Relaxed structures: R-3m Bi(0001) on Fm-3m LaN(100)

5 cells of Bi(0001) on 6 of LaN(100), with [10-10] along [011]; the film is strained by −0.8% and −4.5% in the plane and +4.2% along its normal. The learned potential PET-MAD placed the film on the substrate, for up to three pairs of terminations. DFT then relaxed up to 6 Å on each side of the interface, with the rest of the substrate held and the rest of the film rigid, and the same atoms of each slab alone.

The interface (Bi30La54N54), relaxed in r2SCAN+rVV10:
138
Lattice="-7.4812 0 0 -3.7406 -11.2218 0 0 0 48" pbc="T T F"
La -11.22 -11.219 7.073
La -7.479 -11.219 7.073
La -7.479 -7.479 7.073
La -3.738 -7.479 7.073
La -7.479 -3.738 7.073
La -3.738 -3.738 7.073
N -9.358 -9.364 7.166
N -5.617 -9.364 7.166
N -5.617 -5.623 7.166
N -1.877 -5.623 7.166
N -5.617 -1.883 7.166
N -1.877 -1.883 7.166
N -7.485 -11.219 9.518
N -3.744 -11.219 9.518
N -7.485 -7.478 9.518
N -3.744 -7.478 9.518
N -7.485 -3.738 9.518
N -3.744 -3.738 9.518
La -9.349 -9.351 9.599
La -5.608 -9.351 9.599
La -9.349 -5.611 9.599
La -5.608 -5.611 9.599
La -5.608 -1.87 9.599
La -1.867 -1.87 9.599
N -9.352 -9.351 12.194
N -5.611 -9.351 12.194
La -7.481 -7.481 12.194
La -3.741 -7.481 12.194
N -5.611 -5.611 12.194
N -1.87 -5.611 12.194
La -7.481 -3.741 12.194
La -3.741 -3.741 12.194
N -5.611 -1.87 12.194
N -1.87 -1.87 12.194
La -3.741 0 12.194
La 0 0 12.194
La -9.352 -9.351 14.839
La -5.611 -9.351 14.839
N -7.481 -7.481 14.839
N -3.741 -7.481 14.839
La -5.611 -5.611 14.839
La -1.87 -5.611 14.839
N -7.481 -3.741 14.839
N -3.741 -3.741 14.839
La -5.611 -1.87 14.839
La -1.87 -1.87 14.839
N -3.741 0 14.839
N 0 0 14.839
N -9.352 -9.351 17.484
N -5.611 -9.351 17.484
La -7.481 -7.481 17.484
La -3.741 -7.481 17.484
N -5.611 -5.611 17.484
N -1.87 -5.611 17.484
La -7.481 -3.741 17.484
La -3.741 -3.741 17.484
N -5.611 -1.87 17.484
N -1.87 -1.87 17.484
La -3.741 0 17.484
La 0 0 17.484
La -9.352 -9.351 20.129
La -5.611 -9.351 20.129
N -7.481 -7.481 20.129
N -3.741 -7.481 20.129
La -5.611 -5.611 20.129
La -1.87 -5.611 20.129
N -7.481 -3.741 20.129
N -3.741 -3.741 20.129
La -5.611 -1.87 20.129
La -1.87 -1.87 20.129
N -3.741 0 20.129
N 0 0 20.129
N -9.352 -9.351 22.774
N -5.611 -9.351 22.774
La -7.481 -7.481 22.774
La -3.741 -7.481 22.774
N -5.611 -5.611 22.774
N -1.87 -5.611 22.774
La -7.481 -3.741 22.774
La -3.741 -3.741 22.774
N -5.611 -1.87 22.774
N -1.87 -1.87 22.774
La -3.741 0 22.774
La 0 0 22.774
La -9.367 -9.375 25.422
La -5.626 -9.352 25.435
La -1.879 -5.616 25.447
La -1.882 -1.871 25.435
N -7.478 -7.486 25.519
N -3.757 -7.472 25.537
La -5.614 -5.616 25.48
N -7.468 -3.753 25.535
N -3.757 -3.763 25.53
La -5.619 -1.885 25.454
N -3.75 -0.006 25.52
N -0.008 -0.012 25.51
N -9.269 -9.38 27.802
N -5.487 -9.318 27.816
N -9.213 -5.632 27.82
N -1.78 -1.834 27.811
N -5.466 -1.904 27.853
La -3.809 -11.22 28.018
La -7.568 -7.534 28.014
La -3.74 -7.545 28.031
N -5.497 -5.559 27.972
La -7.538 -3.74 28.029
La -3.778 -0.01 28.024
La -3.735 -3.719 28.062
Bi -5.708 -5.918 30.535
Bi -5.717 -1.395 30.879
Bi -5.61 -10.442 31.098
Bi -9.336 -8.158 31.136
Bi -1.774 -3.686 31.142
Bi -4.515 -3.754 32.384
Bi -4.491 -8.082 32.618
Bi -8.182 -10.47 32.715
Bi -8.073 -5.94 32.774
Bi -0.656 -1.43 32.816
Bi -10.719 -10.38 35.15
Bi -3.191 -5.922 35.139
Bi -6.962 -8.176 35.172
Bi -6.955 -3.679 35.181
Bi -3.224 -1.446 35.155
Bi -5.753 -10.412 36.827
Bi -9.494 -8.167 36.827
Bi -5.753 -5.923 36.827
Bi -2.012 -3.679 36.827
Bi -5.753 -1.434 36.827
Bi -8.323 -10.399 39.436
Bi -4.582 -8.155 39.436
Bi -8.323 -5.91 39.436
Bi -4.582 -3.666 39.436
Bi -0.842 -1.422 39.436
Bi -10.849 -10.401 41.094
Bi -7.109 -8.156 41.094
Bi -3.368 -5.912 41.094
Bi -7.109 -3.668 41.094
Bi -3.368 -1.423 41.094

The strained slab of R-3m Bi(0001) alone (Bi30), relaxed in r2SCAN+rVV10:
30
Lattice="-7.4812 0 0 -3.7406 -11.2218 0 0 0 24" pbc="T T F"
Bi -5.572 -10.45 6.902
Bi -9.312 -8.209 6.904
Bi -5.571 -5.964 6.905
Bi -1.832 -3.718 6.907
Bi -5.572 -1.474 6.904
Bi -8.098 -10.451 8.566
Bi -4.358 -8.209 8.566
Bi -8.1 -5.963 8.565
Bi -4.361 -3.72 8.566
Bi -0.619 -1.474 8.565
Bi -10.655 -10.451 11.182
Bi -6.915 -8.206 11.181
Bi -3.175 -5.962 11.181
Bi -6.915 -3.717 11.181
Bi -3.174 -1.474 11.181
Bi -5.705 -10.453 12.83
Bi -9.446 -8.208 12.83
Bi -5.705 -5.964 12.83
Bi -1.965 -3.72 12.83
Bi -5.705 -1.475 12.83
Bi -8.275 -10.44 15.44
Bi -4.535 -8.196 15.44
Bi -8.275 -5.951 15.44
Bi -4.535 -3.707 15.44
Bi -0.794 -1.463 15.44
Bi -10.802 -10.442 17.098
Bi -7.061 -8.197 17.098
Bi -3.32 -5.953 17.098
Bi -7.061 -3.709 17.098
Bi -3.32 -1.464 17.098
